Relaxed structures from a DFT study of SiH2Cl adsorbed on Ni/Si-terminated NiSi(111) precovered with 1.9 (Cp) per nm²

They can include metastable forms and reference structures, such as a clean host or a free molecule. Learned potentials proposed many of the starting structures, and made any amorphous part.

A slab (C15ClH17Ni56Si65), relaxed in rev-vdW-DF2 with the first 68 atoms held:
154
Lattice="12.7812 0 0 -2.3901 12.0786 0 0 0 25" pbc="T T F"
Si 12.391 1.375 6
Si 5.402 4.395 6
Si 11.195 7.415 6
Si 4.207 10.434 6
Ni 7.761 0.351 6.214
Ni 0.773 3.371 6.214
Ni 6.566 6.391 6.214
Ni -0.422 9.41 6.214
Si 2.795 2.331 6.349
Si 8.588 5.351 6.349
Si 1.6 8.37 6.349
Si 7.393 11.39 6.349
Si 8.068 2.721 6.425
Si 1.08 5.741 6.425
Si 6.873 8.76 6.425
Si -0.115 11.78 6.425
Ni 10.09 1.681 6.56
Ni 3.102 4.701 6.56
Ni 8.895 7.721 6.56
Ni 1.907 10.74 6.56
Si 5.46 0.657 6.774
Si 11.253 3.677 6.774
Si 4.265 6.697 6.774
Si 10.058 9.716 6.774
Ni 4.741 2.824 7.511
Ni 10.534 5.844 7.511
Ni 3.546 8.863 7.511
Ni 9.339 11.883 7.511
Ni 1.213 1.257 7.78
Ni 7.007 4.277 7.78
Ni 0.018 7.296 7.78
Ni 5.811 10.316 7.78
Si 7.483 0.404 8.517
Si 0.494 3.424 8.517
Si 6.288 6.443 8.517
Si -0.701 9.463 8.517
Ni 8.646 2.4 8.731
Ni 1.658 5.42 8.731
Ni 7.451 8.439 8.731
Ni 0.463 11.459 8.731
Si 10.668 1.36 8.866
Si 3.16 1.75 8.942
Si 3.68 4.379 8.866
Si 8.953 4.77 8.942
Si 9.473 7.399 8.866
Si 1.965 7.789 8.942
Si 2.485 10.419 8.866
Si 7.758 10.809 8.942
Ni 5.182 0.71 9.077
Ni 10.975 3.73 9.077
Ni 3.987 6.749 9.077
Ni 9.78 9.769 9.077
Si 6.345 2.706 9.291
Si -0.643 5.725 9.291
Si 5.15 8.745 9.291
Si -1.838 11.765 9.291
Ni -0.167 1.853 10.028
Ni 5.627 4.873 10.028
Ni -1.362 7.892 10.028
Ni 4.432 10.912 10.028
Ni 9.087 0.286 10.296
Ni 2.099 3.305 10.296
Ni 7.892 6.325 10.296
Ni 0.903 9.345 10.296
Si 8.368 2.453 11.033
Si 1.38 5.472 11.033
Si 7.173 8.492 11.033
Si 0.185 11.512 11.033
Ni 9.521 4.466 11.247
Ni 3.734 1.451 11.255
Ni 2.56 7.493 11.263
Ni 8.33 10.515 11.271
Si 5.746 0.39 11.392
Si 11.045 0.772 11.417
Si 11.545 3.415 11.375
Si 4.596 6.423 11.398
Si 9.849 6.811 11.443
Si 10.341 9.437 11.408
Si 2.848 9.856 11.417
Si 4.062 3.789 11.462
Ni 6.086 2.734 11.581
Ni -0.9 5.748 11.568
Ni 4.868 8.768 11.564
Ni -2.102 11.783 11.567
Si 0.277 7.754 11.729
Si 1.463 1.726 11.815
Si 7.231 4.765 11.841
Si 6.058 10.762 11.851
Ni 7.657 0.874 12.608
Ni 0.666 3.913 12.613
Ni 6.527 6.937 12.615
Ni -0.544 9.949 12.599
Ni 9.931 2.334 12.765
Ni 2.968 5.387 12.783
Ni 8.774 8.395 12.807
Ni 1.729 11.399 12.8
Ni 11.597 0.387 13.617
Si 3.443 1.41 13.642
Si 9.243 4.395 13.613
Si 2.175 7.416 13.645
Ni 3.301 9.46 13.611
Ni 4.638 3.443 13.689
Ni 10.465 6.397 13.651
Si 8.025 10.438 13.668
Si 11.814 2.739 13.936
Si 4.874 5.858 13.943
Ni -0.11 7.715 13.879
Si 5.278 8.414 13.941
Si 3.645 11.773 13.93
Ni 1.11 1.743 14.035
Si 6.813 2.517 14.042
Si -1.399 11.593 13.991
Ni 6.903 4.779 14.119
Si -0.175 5.512 14.073
Si 10.651 8.722 14.051
Ni 5.692 10.675 14.098
Si 9.384 0.661 14.188
Si 2.407 3.727 14.198
Si 8.287 6.732 14.22
Si 1.099 9.719 14.239
C 6.219 0.351 15.738
C 7.172 1.579 15.739
C -1.089 10.757 15.725
C 12.02 3.366 15.755
C 0.187 4.599 15.77
H 6.731 4.637 15.784
C 10.767 9.514 15.837
C 8.609 0.99 15.912
C 1.632 4.025 15.93
C 0.348 10.195 15.969
C 0.106 2.21 16.18
Si 7.49 5.972 16.229
H 9.767 9.746 16.235
C 4.676 11.277 16.214
H 5.274 0.506 16.279
C 1.424 2.572 16.277
H 11.087 3.5 16.319
C 5.996 11.63 16.307
H 12.478 1.239 16.461
H 4.261 10.314 16.513
H 1.003 10.916 16.485
H -1.329 11.485 16.522
H 9.24 1.569 16.603
H 2.224 1.928 16.648
H 6.944 2.265 16.573
H 2.263 4.587 16.634
H -0.052 5.28 16.605
C -1.205 8.547 16.652
C 0.087 8.924 16.731
H 6.787 10.989 16.699
H 6.466 6.659 17.07
H 11.161 7.619 17.052
H 0.882 8.35 17.214
Cl 8.94 5.197 17.534

A slab (C15ClH17Ni56Si65), relaxed in rev-vdW-DF2 with the first 68 atoms held:
154
Lattice="12.7812 0 0 -2.3901 12.0786 0 0 0 25" pbc="T T F"
Si 12.391 1.375 6
Si 5.402 4.395 6
Si 11.195 7.415 6
Si 4.207 10.434 6
Ni 7.761 0.351 6.214
Ni 0.773 3.371 6.214
Ni 6.566 6.391 6.214
Ni -0.422 9.41 6.214
Si 2.795 2.331 6.349
Si 8.588 5.351 6.349
Si 1.6 8.37 6.349
Si 7.393 11.39 6.349
Si 8.068 2.721 6.425
Si 1.08 5.741 6.425
Si 6.873 8.76 6.425
Si -0.115 11.78 6.425
Ni 10.09 1.681 6.56
Ni 3.102 4.701 6.56
Ni 8.895 7.721 6.56
Ni 1.907 10.74 6.56
Si 5.46 0.657 6.774
Si 11.253 3.677 6.774
Si 4.265 6.697 6.774
Si 10.058 9.716 6.774
Ni 4.741 2.824 7.511
Ni 10.534 5.844 7.511
Ni 3.546 8.863 7.511
Ni 9.339 11.883 7.511
Ni 1.213 1.257 7.78
Ni 7.007 4.277 7.78
Ni 0.018 7.296 7.78
Ni 5.811 10.316 7.78
Si 7.483 0.404 8.517
Si 0.494 3.424 8.517
Si 6.288 6.443 8.517
Si -0.701 9.463 8.517
Ni 8.646 2.4 8.731
Ni 1.658 5.42 8.731
Ni 7.451 8.439 8.731
Ni 0.463 11.459 8.731
Si 10.668 1.36 8.866
Si 3.16 1.75 8.942
Si 3.68 4.379 8.866
Si 8.953 4.77 8.942
Si 9.473 7.399 8.866
Si 1.965 7.789 8.942
Si 2.485 10.419 8.866
Si 7.758 10.809 8.942
Ni 5.182 0.71 9.077
Ni 10.975 3.73 9.077
Ni 3.987 6.749 9.077
Ni 9.78 9.769 9.077
Si 6.345 2.706 9.291
Si -0.643 5.725 9.291
Si 5.15 8.745 9.291
Si -1.838 11.765 9.291
Ni -0.167 1.853 10.028
Ni 5.627 4.873 10.028
Ni -1.362 7.892 10.028
Ni 4.432 10.912 10.028
Ni 9.087 0.286 10.296
Ni 2.099 3.305 10.296
Ni 7.892 6.325 10.296
Ni 0.903 9.345 10.296
Si 8.368 2.453 11.033
Si 1.38 5.472 11.033
Si 7.173 8.492 11.033
Si 0.185 11.512 11.033
Ni 3.729 1.448 11.252
Ni 9.531 4.471 11.266
Ni 2.554 7.493 11.27
Ni 8.33 10.51 11.268
Si 5.745 0.399 11.391
Si 11.045 0.767 11.418
Si 11.539 3.404 11.383
Si 4.578 6.408 11.411
Si 10.325 9.422 11.419
Si 2.849 9.857 11.413
Si 4.063 3.785 11.493
Si 9.848 6.805 11.45
Ni 6.091 2.744 11.605
Ni -0.902 5.743 11.57
Ni 4.866 8.765 11.561
Ni -2.103 11.775 11.565
Si 7.243 4.752 11.748
Si 0.27 7.751 11.734
Si 1.458 1.724 11.816
Si 6.06 10.757 11.852
Ni 7.656 0.863 12.61
Ni 0.656 3.909 12.614
Ni 6.505 6.928 12.568
Ni -0.551 9.938 12.593
Ni 9.922 2.32 12.772
Ni 2.971 5.394 12.794
Ni 8.755 8.341 12.819
Ni 1.726 11.396 12.795
Ni 11.596 0.364 13.613
Si 3.436 1.409 13.642
Ni 3.298 9.448 13.602
Ni 4.635 3.438 13.731
Si 9.179 4.358 13.663
Ni 10.412 6.373 13.655
Si 2.166 7.407 13.653
Si 8.024 10.403 13.665
Si 11.805 2.719 13.939
Ni 6.858 4.717 13.908
Ni -0.126 7.701 13.884
Si 5.276 8.38 13.928
Si 3.646 11.767 13.925
Ni 1.104 1.736 14.036
Si 4.899 5.839 14.017
Si 10.624 8.7 14.046
Si -1.39 11.585 13.987
Si 6.846 2.508 14.089
Si -0.225 5.495 14.075
Ni 5.683 10.646 14.097
Si 9.386 0.628 14.187
Si 2.398 3.734 14.201
Si 8.169 6.617 14.241
Si 1.099 9.707 14.225
C 6.224 0.318 15.741
C -1.079 10.738 15.716
C 7.189 1.538 15.762
C 12.005 3.346 15.758
C 0.164 4.586 15.77
C 10.772 9.5 15.827
C 8.622 0.932 15.918
C 1.612 4.021 15.929
C 0.356 10.174 15.956
C 0.099 2.195 16.178
H 9.781 9.735 16.241
C 4.672 11.228 16.196
H 5.282 0.472 16.287
C 1.416 2.566 16.271
H 11.072 3.474 16.325
C 5.998 11.565 16.288
H 12.479 1.22 16.461
Si 7.765 6.899 16.54
H 4.248 10.269 16.495
H 1.012 10.887 16.481
H -1.318 11.464 16.516
H 9.259 1.491 16.619
H 2.221 1.929 16.642
H 6.97 2.212 16.608
H 2.24 4.584 16.636
H -0.078 5.264 16.606
C -1.197 8.519 16.623
C 0.098 8.892 16.699
H 6.781 10.915 16.68
H 6.353 6.681 16.976
H 11.171 7.589 17.019
H 8.219 8.216 17.096
H 0.893 8.312 17.172
Cl 8.912 5.454 17.557

A slab (C15ClH17Ni56Si65), relaxed in rev-vdW-DF2 with the first 68 atoms held:
154
Lattice="12.7812 0 0 -2.3901 12.0786 0 0 0 25" pbc="T T F"
Si 12.391 1.375 6
Si 5.402 4.395 6
Si 11.195 7.415 6
Si 4.207 10.434 6
Ni 7.761 0.351 6.214
Ni 0.773 3.371 6.214
Ni 6.566 6.391 6.214
Ni -0.422 9.41 6.214
Si 2.795 2.331 6.349
Si 8.588 5.351 6.349
Si 1.6 8.37 6.349
Si 7.393 11.39 6.349
Si 8.068 2.721 6.425
Si 1.08 5.741 6.425
Si 6.873 8.76 6.425
Si -0.115 11.78 6.425
Ni 10.09 1.681 6.56
Ni 3.102 4.701 6.56
Ni 8.895 7.721 6.56
Ni 1.907 10.74 6.56
Si 5.46 0.657 6.774
Si 11.253 3.677 6.774
Si 4.265 6.697 6.774
Si 10.058 9.716 6.774
Ni 4.741 2.824 7.511
Ni 10.534 5.844 7.511
Ni 3.546 8.863 7.511
Ni 9.339 11.883 7.511
Ni 1.213 1.257 7.78
Ni 7.007 4.277 7.78
Ni 0.018 7.296 7.78
Ni 5.811 10.316 7.78
Si 7.483 0.404 8.517
Si 0.494 3.424 8.517
Si 6.288 6.443 8.517
Si -0.701 9.463 8.517
Ni 8.646 2.4 8.731
Ni 1.658 5.42 8.731
Ni 7.451 8.439 8.731
Ni 0.463 11.459 8.731
Si 10.668 1.36 8.866
Si 3.16 1.75 8.942
Si 3.68 4.379 8.866
Si 8.953 4.77 8.942
Si 9.473 7.399 8.866
Si 1.965 7.789 8.942
Si 2.485 10.419 8.866
Si 7.758 10.809 8.942
Ni 5.182 0.71 9.077
Ni 10.975 3.73 9.077
Ni 3.987 6.749 9.077
Ni 9.78 9.769 9.077
Si 6.345 2.706 9.291
Si -0.643 5.725 9.291
Si 5.15 8.745 9.291
Si -1.838 11.765 9.291
Ni -0.167 1.853 10.028
Ni 5.627 4.873 10.028
Ni -1.362 7.892 10.028
Ni 4.432 10.912 10.028
Ni 9.087 0.286 10.296
Ni 2.099 3.305 10.296
Ni 7.892 6.325 10.296
Ni 0.903 9.345 10.296
Si 8.368 2.453 11.033
Si 1.38 5.472 11.033
Si 7.173 8.492 11.033
Si 0.185 11.512 11.033
Ni 3.733 1.454 11.249
Ni 9.534 4.472 11.269
Ni 2.538 7.494 11.275
Ni 8.333 10.513 11.265
Si 5.763 0.415 11.376
Si 11.046 0.765 11.428
Si 11.54 3.401 11.386
Si 4.575 6.414 11.406
Si 9.851 6.802 11.433
Si 10.333 9.436 11.393
Si 2.852 9.86 11.396
Si 4.064 3.79 11.49
Ni 6.093 2.75 11.604
Ni -0.903 5.736 11.566
Ni 4.867 8.767 11.555
Ni -2.098 11.781 11.566
Si 1.464 1.723 11.819
Si 7.248 4.753 11.752
Si 0.247 7.762 11.818
Si 6.06 10.759 11.849
Ni 7.664 0.871 12.614
Ni 0.664 3.908 12.612
Ni 6.505 6.929 12.569
Ni -0.543 9.947 12.611
Ni 9.928 2.32 12.778
Ni 2.969 5.399 12.792
Ni 8.745 8.326 12.795
Ni 1.752 11.434 12.76
Ni 11.612 0.349 13.631
Si 3.45 1.419 13.642
Ni 10.413 6.384 13.635
Si 2.199 7.431 13.647
Ni 3.325 9.468 13.581
Ni 4.641 3.449 13.73
Si 9.183 4.364 13.667
Si 8.025 10.397 13.66
Si 11.82 2.707 13.936
Ni 6.864 4.724 13.916
Si 5.289 8.39 13.921
Si 10.616 8.747 13.94
Si 3.66 11.783 13.921
Ni 1.118 1.722 14.044
Si -0.205 5.518 14.049
Si 4.901 5.844 14.006
Si -1.384 11.568 14.047
Si 6.844 2.512 14.094
Ni -0.091 7.755 14.062
Ni 5.692 10.654 14.095
Si 9.395 0.631 14.193
Si 2.404 3.733 14.196
Si 1.164 9.793 14.188
Si 8.161 6.62 14.25
C 6.229 0.318 15.743
C 12.017 3.354 15.748
C 7.191 1.54 15.768
C 0.168 4.6 15.752
C 10.827 9.395 15.752
C -1.032 10.646 15.755
C 8.625 0.934 15.923
C 1.619 4.042 15.921
C 0.421 10.095 15.925
C 0.114 2.214 16.194
C -1.073 8.26 16.207
C 4.678 11.228 16.196
H 5.284 0.469 16.286
C 1.427 2.594 16.29
H 11.079 3.482 16.309
C 0.237 8.647 16.302
H 9.891 9.522 16.313
C 6.003 11.567 16.29
H 12.499 1.239 16.482
Si 7.853 7.143 16.532
H 11.314 7.288 16.506
H 4.257 10.266 16.49
H 9.263 1.491 16.626
H 6.968 2.21 16.615
H 2.248 4.62 16.614
H -0.073 5.274 16.593
H 1.045 10.679 16.618
H -1.279 11.319 16.595
H 2.236 1.966 16.665
H 1.05 8.022 16.677
H 6.786 10.914 16.678
H 7.872 8.618 16.805
Cl 6.064 6.467 17.397
H 8.943 6.527 17.356

A slab (C15ClH17Ni56Si65), relaxed in rev-vdW-DF2 with the first 68 atoms held:
154
Lattice="12.7812 0 0 -2.3901 12.0786 0 0 0 25" pbc="T T F"
Si 12.391 1.375 6
Si 5.402 4.395 6
Si 11.195 7.415 6
Si 4.207 10.434 6
Ni 7.761 0.351 6.214
Ni 0.773 3.371 6.214
Ni 6.566 6.391 6.214
Ni -0.422 9.41 6.214
Si 2.795 2.331 6.349
Si 8.588 5.351 6.349
Si 1.6 8.37 6.349
Si 7.393 11.39 6.349
Si 8.068 2.721 6.425
Si 1.08 5.741 6.425
Si 6.873 8.76 6.425
Si -0.115 11.78 6.425
Ni 10.09 1.681 6.56
Ni 3.102 4.701 6.56
Ni 8.895 7.721 6.56
Ni 1.907 10.74 6.56
Si 5.46 0.657 6.774
Si 11.253 3.677 6.774
Si 4.265 6.697 6.774
Si 10.058 9.716 6.774
Ni 4.741 2.824 7.511
Ni 10.534 5.844 7.511
Ni 3.546 8.863 7.511
Ni 9.339 11.883 7.511
Ni 1.213 1.257 7.78
Ni 7.007 4.277 7.78
Ni 0.018 7.296 7.78
Ni 5.811 10.316 7.78
Si 7.483 0.404 8.517
Si 0.494 3.424 8.517
Si 6.288 6.443 8.517
Si -0.701 9.463 8.517
Ni 8.646 2.4 8.731
Ni 1.658 5.42 8.731
Ni 7.451 8.439 8.731
Ni 0.463 11.459 8.731
Si 10.668 1.36 8.866
Si 3.16 1.75 8.942
Si 3.68 4.379 8.866
Si 8.953 4.77 8.942
Si 9.473 7.399 8.866
Si 1.965 7.789 8.942
Si 2.485 10.419 8.866
Si 7.758 10.809 8.942
Ni 5.182 0.71 9.077
Ni 10.975 3.73 9.077
Ni 3.987 6.749 9.077
Ni 9.78 9.769 9.077
Si 6.345 2.706 9.291
Si -0.643 5.725 9.291
Si 5.15 8.745 9.291
Si -1.838 11.765 9.291
Ni -0.167 1.853 10.028
Ni 5.627 4.873 10.028
Ni -1.362 7.892 10.028
Ni 4.432 10.912 10.028
Ni 9.087 0.286 10.296
Ni 2.099 3.305 10.296
Ni 7.892 6.325 10.296
Ni 0.903 9.345 10.296
Si 8.368 2.453 11.033
Si 1.38 5.472 11.033
Si 7.173 8.492 11.033
Si 0.185 11.512 11.033
Ni 9.524 4.462 11.25
Ni 3.735 1.455 11.252
Ni 2.537 7.491 11.264
Ni 8.344 10.518 11.26
Si 5.754 0.395 11.395
Si 11.044 0.768 11.439
Si 11.534 3.398 11.39
Si 4.586 6.431 11.392
Si 9.854 6.803 11.418
Si 10.353 9.449 11.382
Si 2.849 9.858 11.42
Si 4.059 3.794 11.456
Ni 6.084 2.736 11.582
Ni -0.901 5.734 11.56
Ni 4.873 8.775 11.577
Ni -2.099 11.79 11.571
Si 1.467 1.724 11.821
Si 7.235 4.765 11.837
Si 0.247 7.768 11.817
Si 6.07 10.762 11.768
Ni 7.658 0.87 12.602
Ni 0.666 3.908 12.611
Ni 6.519 6.933 12.607
Ni -0.537 9.96 12.62
Ni 9.917 2.298 12.799
Ni 2.96 5.395 12.779
Ni 8.761 8.376 12.772
Ni 1.763 11.446 12.784
Ni 11.588 0.361 13.649
Si 3.451 1.425 13.645
Si 9.241 4.384 13.614
Ni 10.466 6.397 13.615
Si 2.2 7.44 13.638
Ni 3.323 9.478 13.623
Ni 4.63 3.465 13.68
Si 8.016 10.415 13.664
Si 11.816 2.716 13.936
Si 4.868 5.865 13.946
Si 10.633 8.762 13.934
Ni 5.686 10.622 13.932
Ni 1.114 1.724 14.046
Si 6.813 2.54 13.999
Si -0.16 5.527 14.046
Si 5.258 8.384 13.978
Si 3.677 11.758 14
Ni 6.899 4.795 14.11
Ni -0.083 7.764 14.062
Si -1.411 11.571 14.058
Si 9.336 0.593 14.229
Si 2.402 3.726 14.194
Si 8.286 6.728 14.202
Si 1.158 9.812 14.211
C 7.137 1.662 15.713
C 12.016 3.373 15.745
C 6.187 0.436 15.795
C 0.18 4.609 15.751
H 6.744 4.652 15.782
C 10.801 9.392 15.752
C -1.063 10.648 15.768
C 8.563 1.07 15.949
C 1.625 4.038 15.922
C 0.392 10.1 15.943
H 5.195 0.676 16.209
C 0.1 2.226 16.195
Si 7.496 5.99 16.22
C -1.101 8.259 16.215
C 1.417 2.591 16.291
H 11.079 3.514 16.302
C 0.208 8.649 16.316
H 9.849 9.505 16.292
H 12.474 1.257 16.485
H 9.222 1.762 16.497
H 6.908 2.386 16.517
H 11.283 7.286 16.508
H 2.255 4.61 16.619
H -0.061 5.285 16.59
H 1.008 10.683 16.643
H -1.316 11.316 16.61
C 4.593 11.496 16.559
H 2.218 1.954 16.67
H 1.02 8.026 16.694
C 5.893 11.849 16.65
H 4.171 10.556 16.918
H 6.478 6.677 17.067
H 6.676 11.24 17.108
Cl 8.957 5.222 17.523
